Relaxed surfaces of OsTeSIrSbSe (Pca21)

Miller indices refer to the conventional cell with roughly a = 6.1 Å, b = 12.2 Å, c = 6.1 Å. A slab's termination, or an adsorbate's site, needn't be the most stable one. Unless it was free, the lattice is the bulk crystal's, which may come from another functional.

A (010) slab (4 Ir, 4 Os, 4 S, 4 Sb, 4 Se and 4 Te atoms), relaxed in r2SCAN+rVV10 with the first 12 atoms held:
24
Lattice="6.1295 0 0 0 6.1258 0 0 0 25.0849" pbc="T T F"
Sb 0.776 3.814 10.275
Sb 3.841 5.375 10.275
Ir 0.022 0.012 11.124
Ir 3.087 3.051 11.124
Se 2.366 0.721 11.812
Se 5.431 2.342 11.812
S 2.362 3.823 13.353
S 5.427 5.366 13.353
Os 0.086 3.151 14.043
Os 3.151 6.038 14.043
Te 0.809 0.753 14.794
Te 3.874 2.31 14.794
Se 2.23 3.827 7.136
Se 5.295 5.361 7.136
Ir 0.007 3.159 7.989
Ir 3.072 6.03 7.989
Sb 0.721 0.739 8.646
Sb 3.786 2.324 8.646
Te 0.829 3.827 16.549
Te 3.894 5.362 16.549
Os 0.143 0.175 17.117
Os 3.207 2.888 17.117
S 2.293 0.842 17.781
S 5.358 2.221 17.781

A (100) slab (8 Ir, 8 Os, 8 S, 8 Sb, 8 Se and 8 Te atoms), relaxed in r2SCAN+rVV10:
48
Lattice="6.1295 0 0 0 12.2456 0 0 0 25.0881" pbc="T T F"
Sb 0.84 6.789 7.097
Te 0.81 0.793 7.178
Se 2.356 3.755 7.189
S 2.248 9.888 7.406
Ir 0.082 4.491 8.03
Os 0.168 10.69 8.043
Ir 3.012 7.804 8.103
Os 3.089 1.644 8.19
Sb 3.847 5.357 8.604
Se 5.442 8.42 8.589
S 5.401 2.286 8.681
Te 3.882 11.449 8.666
S 2.337 2.266 10.222
Sb 0.799 5.388 10.249
Se 2.382 8.439 10.313
Te 0.819 11.442 10.313
Os 0.088 1.595 10.915
Ir 3.096 4.504 10.989
Ir 0.024 7.75 10.985
Os 3.159 10.661 11.104
Se 5.44 3.831 11.724
Te 3.872 0.846 11.776
Sb 3.854 6.885 11.764
S 5.42 9.973 11.779
Te 0.807 0.846 13.312
Sb 0.789 6.885 13.324
S 2.355 9.973 13.309
Se 2.375 3.831 13.364
Os 0.094 10.661 13.984
Ir 0.031 4.504 14.099
Ir 3.089 7.75 14.103
Os 3.152 1.595 14.173
Sb 3.864 5.388 14.839
Se 5.446 8.439 14.775
Te 3.884 11.442 14.775
S 5.402 2.266 14.866
S 2.337 2.286 16.407
Te 0.817 11.449 16.423
Sb 0.782 5.357 16.485
Se 2.377 8.42 16.499
Os 0.024 1.644 16.899
Ir 6.077 7.804 16.985
Os 3.232 10.69 17.045
Ir 3.147 4.491 17.058
S 5.313 9.888 17.682
Te 3.875 0.793 17.911
Se 5.421 3.755 17.9
Sb 3.905 6.789 17.991

A (001) slab (8 Ir, 8 Os, 8 S, 8 Sb, 8 Se and 8 Te atoms), relaxed in r2SCAN+rVV10 with the first 24 atoms held:
48
Lattice="6.1258 0 0 0 12.2456 0 0 0 25.0855" pbc="T T F"
S 0.76 2.271 10.255
Se 3.783 3.812 10.258
Se 0.721 8.434 10.258
S 3.823 9.975 10.255
Os 2.975 1.581 11.043
Ir 6.114 4.5 10.979
Ir 3.051 7.746 10.979
Os 6.038 10.664 11.043
Sb 2.312 5.349 11.733
Sb 5.375 6.896 11.733
Te 5.373 0.83 11.766
Te 2.31 11.415 11.766
S 2.303 2.271 13.32
Se 5.405 3.812 13.323
Se 2.342 8.434 13.323
S 5.366 9.975 13.32
Ir 3.075 4.5 14.044
Ir 0.012 7.746 14.044
Os 0.088 1.581 14.108
Os 3.151 10.664 14.108
Te 3.816 0.83 14.831
Sb 0.751 5.349 14.798
Sb 3.814 6.896 14.798
Te 0.753 11.415 14.831
Se 5.368 3.757 7.19
Se 2.305 8.488 7.19
S 2.253 2.33 7.38
S 5.316 9.916 7.38
Ir 3.129 4.41 8.042
Ir 0.066 7.836 8.042
Os 0.178 1.678 8.156
Os 3.241 10.568 8.156
Sb 0.769 5.347 8.596
Sb 3.832 6.899 8.596
Te 3.866 0.813 8.665
Te 0.803 11.433 8.665
S 0.705 2.283 16.39
S 3.768 9.963 16.39
Se 3.7 3.821 16.455
Se 0.637 8.424 16.455
Os 2.907 1.544 17.015
Ir 6.052 4.514 16.994
Ir 2.989 7.731 16.994
Os 5.97 10.702 17.015
Te 5.236 0.835 17.939
Te 2.173 11.41 17.939
Sb 2.144 5.408 17.97
Sb 5.207 6.837 17.97

A (110) slab (8 Ir, 8 Os, 8 S, 8 Sb, 8 Se and 8 Te atoms), relaxed in r2SCAN+rVV10:
48
Lattice="6.1295 0 0 0 13.6924 0 0 0 24.7335" pbc="T T F"
Se 2.379 10.677 7.126
Te 3.507 0.503 7.187
Se 2.207 4.979 7.781
Sb 3.975 8.666 7.763
Ir 0.097 9.95 7.915
Os 3.405 2.864 8.193
Te 0.808 13.435 8.445
S 5.561 3.062 8.634
Ir 0.02 5.329 8.927
Os 3.145 12.246 9.038
Sb 0.81 7.861 9.207
S 5.306 11.323 9.367
Sb 3.772 5.795 9.837
S 2.384 2.384 10.105
Os 0.182 1.494 10.268
Ir 3.093 8.301 10.273
S 2.368 10.642 10.625
Te 3.927 0.368 10.72
Se 5.435 8.573 11.237
Sb 0.736 5.108 11.372
Os 0.086 10.964 11.527
Ir 3.047 4.009 11.674
Se 5.41 3.071 12.035
Te 0.827 13.413 12.064
Se 2.345 7.88 12.699
Te 3.891 11.231 12.669
Ir 6.112 6.943 13.059
Os 3.151 13.68 13.206
Sb 3.8 5.844 13.362
Se 2.37 2.379 13.496
Te 0.863 10.584 14.013
S 5.433 0.31 14.109
Ir 0.028 2.65 14.461
Os 3.247 9.458 14.466
S 5.449 8.567 14.629
Sb 0.707 5.156 14.896
S 2.241 13.321 15.366
Sb 3.875 3.091 15.527
Os 0.08 12.398 15.695
Ir 3.084 5.622 15.806
S 2.496 7.89 16.099
Te 3.873 11.209 16.289
Os 0.34 8.087 16.54
Ir 3.162 1.002 16.819
Sb 0.911 2.285 16.97
Se 5.272 5.972 16.952
Te 0.442 10.449 17.547
Se 5.444 0.275 17.608
